Relaxed crystal structures

VSi3 (Cmcm), relaxed in r2SCAN:
{"group": "Cmcm", "cell": {"a": 3.392, "b": 20.214, "c": 3.315}, "sites": [["V", "4c", 0, 0.1589, 0.25], ["Si", "4c", 0, 0.9447, 0.25], ["Si", "4c", 0, 0.5764, 0.25], ["Si", "4c", 0, 0.2848, 0.25]]}

V4Si9 (C222), relaxed in r2SCAN:
{"group": "C222", "cell": {"a": 4.489, "b": 7.83, "c": 19.118}, "sites": [["Si", "4g", 0, 0.1672, 0], ["V", "4k", 0.25, 0.25, 0.1132], ["Si", "8l", 0.2429, 0.5832, 0.111], ["V", "4k", 0.25, 0.25, 0.7761], ["Si", "8l", 0.7439, 0.5814, 0.2231], ["V", "4j", 0, 0.5, 0.3345], ["Si", "8l", 0.0004, 0.1627, 0.3341], ["V", "4k", 0.25, 0.25, 0.4449], ["Si", "8l", 0.2558, 0.5815, 0.4447]]}

V5Si12 (C2), relaxed in r2SCAN:
{"group": "C2", "cell": {"a": 4.512, "b": 7.825, "c": 13.091, "beta": 95.56}, "sites": [["Si", "4c", -0.2385, 0.564, 0.0284], ["V", "4c", 0.1567, 0.2513, 0.1785], ["Si", "4c", 0.172, 0.5854, 0.171], ["Si", "4c", 0.1492, 0.9074, 0.1747], ["V", "4c", 0.7057, 0.2471, 0.3395], ["Si", "4c", 0.6985, 0.5787, 0.3363], ["Si", "4c", 0.7104, 0.9167, 0.3376], ["V", "2b", 0, 0.4971, 0.5], ["Si", "2b", 0, 0.1592, 0.5], ["Si", "2b", 0, 0.834, 0.5]]}

V7Si16 (F222), relaxed in r2SCAN:
{"group": "F222", "cell": {"a": 4.536, "b": 7.819, "c": 67.032}, "sites": [["V", "8h", 0.25, 0.25, 0.5157], ["Si", "16k", 0.2563, 0.0813, 0.0157], ["V", "8g", 0, 0, 0.0472], ["Si", "16k", 0, 0.3373, 0.0472], ["V", "8h", 0.25, 0.25, 0.0787], ["Si", "16k", 0.244, 0.0811, 0.5786], ["V", "8h", 0.25, 0.25, 0.6101], ["Si", "16k", 0.2568, 0.0812, 0.1101], ["V", "8g", 0, 0, 0.1415], ["Si", "16k", 0.0001, 0.3368, 0.1416], ["V", "8h", 0.25, 0.25, 0.1733], ["Si", "16k", 0.2426, 0.0796, 0.6729], ["V", "8h", 0.25, 0.25, 0.7035], ["Si", "16k", 0.2367, 0.0813, 0.2053], ["Si", "16k", 0.0246, 0.1585, 0.7352]]}

VSi4 (C222), relaxed in r2SCAN:
{"group": "C222", "cell": {"a": 4.382, "b": 7.666, "c": 13.181}, "sites": [["Si", "4g", 0, 0.1675, 0], ["Si", "8l", 0.2421, 0.5855, 0.1731], ["V", "4k", 0.25, 0.25, 0.6594], ["Si", "8l", 0.7501, 0.5875, 0.3342], ["V", "2c", 0.5, 0, 0.5], ["Si", "4h", 0, 0.1613, 0.5]]}

V5Si16 (C2), relaxed in r2SCAN:
{"group": "C2", "cell": {"a": 7.728, "b": 4.451, "c": 17.773, "beta": 92.78}, "sites": [["V", "2a", 0, 0, 0], ["V", "4c", 0.2225, 0.7496, 0.7631], ["V", "4c", 0.2358, 0.2479, 0.8794], ["Si", "4c", 0.0512, 0.2463, 0.7571], ["Si", "4c", 0.0655, 0.7431, 0.8804], ["Si", "4c", 0.0941, 0.2554, 0.1199], ["Si", "4c", 0.1102, 0.7621, 0.2427], ["Si", "4c", 0.1615, 0.4609, 0.6414], ["Si", "4c", 0.1639, 0.4997, 0.0002], ["Si", "4c", 0.1684, 0.4519, 0.5014], ["Si", "4c", 0.1729, 0.4581, 0.3583]]}

V17Si40 (P1), relaxed in r2SCAN:
{"group": "P1", "cell": {"a": 4.528, "b": 4.53, "c": 41.701, "alpha": 91.09, "beta": 90.07, "gamma": 119.88}, "sites": [["V", "1a", 0, 0, 0], ["Si", "1a", 0.3373, 0.6626, 0], ["Si", "1a", 0.6627, 0.3373, 0], ["V", "1a", 0.0067, 0.5122, 0.0506], ["Si", "1a", 0.3441, 0.1871, 0.0506], ["Si", "1a", 0.6692, 0.8373, 0.0506], ["V", "1a", 0.5133, 0.0243, 0.1012], ["Si", "1a", 0.1882, 0.3618, 0.1011], ["Si", "1a", 0.8384, 0.6869, 0.1011], ["V", "1a", 0.02, 0.0365, 0.1517], ["Si", "1a", 0.3572, 0.6992, 0.1517], ["Si", "1a", 0.6828, 0.3738, 0.1517], ["V", "1a", 0.0266, 0.5487, 0.2023], ["Si", "1a", 0.3638, 0.2236, 0.2023], ["Si", "1a", 0.6896, 0.8738, 0.2023], ["V", "1a", 0.5332, 0.0608, 0.2528], ["Si", "1a", 0.208, 0.3984, 0.2529], ["Si", "1a", 0.8581, 0.7227, 0.2529], ["V", "1a", 0.0395, 0.0729, 0.3034], ["Si", "1a", 0.3772, 0.7365, 0.3034], ["Si", "1a", 0.7013, 0.4092, 0.3035], ["V", "1a", 0.0462, 0.5836, 0.3538], ["Si", "1a", 0.3845, 0.2621, 0.3543], ["Si", "1a", 0.7079, 0.9077, 0.354], ["V", "1a", 0.5541, 0.0981, 0.4038], ["Si", "1a", 0.2109, 0.4218, 0.4062], ["Si", "1a", 0.9026, 0.7815, 0.4053], ["Si", "1a", 0.4519, 0.8094, 0.4557], ["Si", "1a", 0.6747, 0.4302, 0.4528], ["Si", "1a", 0.0643, 0.6876, 0.4983], ["Si", "1a", 0.8243, 0.0667, 0.5022], ["Si", "1a", 0.2565, 0.5074, 0.5451], ["Si", "1a", 0.6119, 0.2393, 0.5467], ["V", "1a", 0.9472, 0.4029, 0.5967], ["Si", "1a", 0.2628, 0.0559, 0.5945], ["Si", "1a", 0.6271, 0.747, 0.594], ["V", "1a", 0.4531, 0.9143, 0.6456], ["Si", "1a", 0.13, 0.2526, 0.6462], ["Si", "1a", 0.7757, 0.5776, 0.646], ["V", "1a", 0.9602, 0.927, 0.6967], ["Si", "1a", 0.2971, 0.5902, 0.6965], ["Si", "1a", 0.6235, 0.2642, 0.6965], ["V", "1a", 0.9668, 0.4392, 0.7472], ["Si", "1a", 0.3047, 0.1146, 0.7471], ["Si", "1a", 0.629, 0.7638, 0.7471], ["V", "1a", 0.4734, 0.9513, 0.7977], ["Si", "1a", 0.1481, 0.2883, 0.7978], ["Si", "1a", 0.7987, 0.6143, 0.7978], ["V", "1a", 0.9801, 0.9635, 0.8483], ["Si", "1a", 0.3174, 0.6262, 0.8483], ["Si", "1a", 0.6427, 0.3008, 0.8483], ["V", "1a", 0.9867, 0.4757, 0.8988], ["Si", "1a", 0.3242, 0.1506, 0.8989], ["Si", "1a", 0.6492, 0.8008, 0.8989], ["V", "1a", 0.4933, 0.9878, 0.9495], ["Si", "1a", 0.1682, 0.3253, 0.9494], ["Si", "1a", 0.8185, 0.6504, 0.9494]]}

V17Si40 (C222), relaxed in r2SCAN:
{"group": "C222", "cell": {"a": 4.533, "b": 7.846, "c": 40.903}, "sites": [["Si", "4j", 0, 0.5, 0.0414], ["Si", "8l", -0.0183, 0.1628, 0.0299], ["V", "4k", 0.25, 0.25, 0.0841], ["Si", "8l", 0.271, 0.588, 0.089], ["V", "4k", 0.25, 0.25, 0.8603], ["Si", "8l", 0.7463, 0.5842, 0.139], ["V", "4j", 0, 0.5, 0.1905], ["Si", "8l", -0.0001, 0.1617, 0.1909], ["V", "4k", 0.25, 0.25, 0.2422], ["Si", "8l", 0.2555, 0.5814, 0.2422], ["V", "4k", 0.25, 0.25, 0.7062], ["Si", "8l", 0.7438, 0.5813, 0.2938], ["V", "4j", 0, 0.5, 0.3453], ["Si", "8l", 0.0001, 0.1627, 0.3453], ["V", "4k", 0.25, 0.25, 0.3969], ["Si", "8l", 0.256, 0.5813, 0.3969], ["V", "4k", 0.25, 0.25, 0.5516], ["Si", "8l", 0.744, 0.5813, 0.4484], ["V", "2c", 0.5, 0, 0.5], ["Si", "4h", 0, 0.1627, 0.5]]}

V17Si40 (C2), relaxed in r2SCAN:
{"group": "C2", "cell": {"a": 7.86, "b": 4.528, "c": 41.923, "beta": 91.63}, "sites": [["V", "2a", 0, 0, 0], ["Si", "4c", 0.1625, 0.5, 0], ["V", "4c", 0.2576, 0.75, 0.0503], ["Si", "4c", 0.9263, 0.7439, 0.0503], ["Si", "4c", 0.089, 0.2561, 0.0503], ["V", "4c", 0.7653, 0.75, 0.1006], ["Si", "4c", 0.0966, 0.7439, 0.1006], ["Si", "4c", 0.934, 0.2561, 0.1006], ["V", "4c", 0.0229, 0, 0.1509], ["Si", "4c", 0.1854, 0.5, 0.1509], ["Si", "4c", 0.8604, 0.5, 0.1509], ["V", "4c", 0.2806, 0.75, 0.2012], ["Si", "4c", 0.9493, 0.7441, 0.2012], ["Si", "4c", 0.1117, 0.256, 0.2012], ["V", "4c", 0.7882, 0.7501, 0.2515], ["Si", "4c", 0.1196, 0.7438, 0.2515], ["Si", "4c", 0.9567, 0.2566, 0.2515], ["V", "4c", 0.046, 0.0002, 0.3017], ["Si", "4c", 0.2086, 0.4996, 0.3018], ["Si", "4c", 0.8832, 0.5008, 0.3018], ["V", "4c", 0.3028, 0.7514, 0.352], ["Si", "4c", 0.9726, 0.743, 0.3522], ["Si", "4c", 0.1334, 0.2584, 0.3522], ["V", "4c", 0.8104, 0.7487, 0.4015], ["Si", "4c", 0.1437, 0.7596, 0.4037], ["Si", "4c", 0.9783, 0.2335, 0.4035], ["Si", "4c", 0.2199, 0.4584, 0.4528], ["Si", "4c", 0.9203, 0.5271, 0.4508], ["Si", "4c", 0.3512, 0.7283, 0.4955]]}
